Relaxed point defects in ErK5Mo4O16 (C2/c)

Each is one defect in a periodic cell, named by the atoms that it adds and removes. Nearby atoms may have rearranged, and its site needn't be the most stable one. Unless it was free, the lattice is the bulk crystal's, which may come from another functional.

One O vacancy (Er4K20Mo16O63), relaxed in r2SCAN:
103
Lattice="3.0334 6.0686 9.6201 -3.0334 6.0686 -9.6201 -14.8074 12.1372 -0.0082" pbc="T T T"
O -4.604 7.298 -9.39
O -11.964 13.369 -9.395
O -2.463 5.948 -7.378
O -9.888 12.004 -7.313
Er -4.123 7.483 -7.218
Er -11.531 13.558 -7.212
O -5.817 8.897 -7.109
O -13.259 14.941 -7.098
Mo -13.476 16.596 -6.356
Mo -6.078 10.529 -6.346
K -8.126 13.394 -5.436
K -15.519 19.429 -5.394
O -14.757 16.633 -5.157
O -3.579 7.373 -5.065
O -7.213 10.4 -5.001
O -11.041 13.415 -5.036
K -2.418 4.515 -4.186
K -9.821 10.602 -4.222
O -5.855 13.318 -4.039
O -13.479 14.375 -3.915
Mo -4.329 7.725 -3.477
Mo -11.91 13.787 -3.497
O -4.085 9.319 -2.819
O -8.679 12.605 -2.733
O -1.063 6.332 -2.633
O -12.104 12.27 -2.551
O -11.086 15.063 -2.633
O -4.763 6.319 -2.454
K -13.634 16.866 -2.463
O -15.467 21.407 -2.357
K -6.298 10.959 -2.329
O -1.671 2.876 -2.169
O -8.056 15.474 -2.197
O -9.125 9.006 -2.146
O -11.334 18.649 -2.091
O -3.943 12.657 -2.042
Mo -0.85 7.662 -1.495
Mo -8.29 13.805 -1.492
Mo -8.195 7.757 -1.358
Mo -0.783 1.62 -1.343
O -6.621 8.41 -1.077
O -14.009 14.367 -1.017
K -2.809 10.555 -0.738
O -6.788 13.355 -0.729
K -2.968 4.873 -0.646
K -10.365 10.985 -0.627
K -10.178 16.658 -0.599
O -14.199 19.543 -0.586
O -2.243 7.668 -0.42
O -9.586 13.749 -0.311
O -12.714 16.654 0.242
O -5.274 10.592 0.31
K -4.731 7.639 0.579
K -4.479 13.367 0.634
K -12.108 13.713 0.631
K -11.866 19.454 0.603
O -0.693 4.979 0.71
O -8.057 11.016 0.76
O -0.911 9.939 0.928
O -8.241 15.943 0.999
Mo -14.12 22.63 1.284
Mo -13.994 16.642 1.444
Mo -6.665 16.558 1.352
Mo -6.553 10.554 1.511
O -3.644 5.662 2.122
O -10.848 11.751 2.057
O -13.283 21.363 2.143
O 0.577 2.846 2.174
O -6.792 8.882 2.209
O -5.792 15.313 2.215
K -1.106 7.421 2.349
K -8.49 13.457 2.426
O -10.147 18.071 2.505
O -3.746 9.217 2.595
O -2.779 12.036 2.56
O -11.177 15.291 2.611
O -6.126 11.747 2.743
O -13.545 17.837 2.664
Mo -2.926 10.489 3.469
Mo -10.336 16.56 3.465
O -1.507 5.006 3.872
O -1.338 9.927 3.85
O -8.771 15.964 3.888
O -8.927 10.946 4.018
K -12.365 19.773 4.12
K -4.796 13.668 4.257
O -3.79 10.823 5.017
O -11.202 16.956 4.996
O -0.045 7.67 5.106
O -7.368 13.739 5.111
K 0.695 4.889 5.336
K -6.673 10.922 5.416
O -10.156 13.284 5.49
Mo -1.318 7.748 6.312
Mo -8.682 13.775 6.279
O -1.581 9.429 6.982
O -8.996 15.424 6.989
Er -3.302 10.788 7.202
O -4.959 12.357 7.242
Er -10.727 16.773 7.173
O -12.392 18.308 7.311
O -10.248 16.925 9.349
O -2.839 10.872 9.397
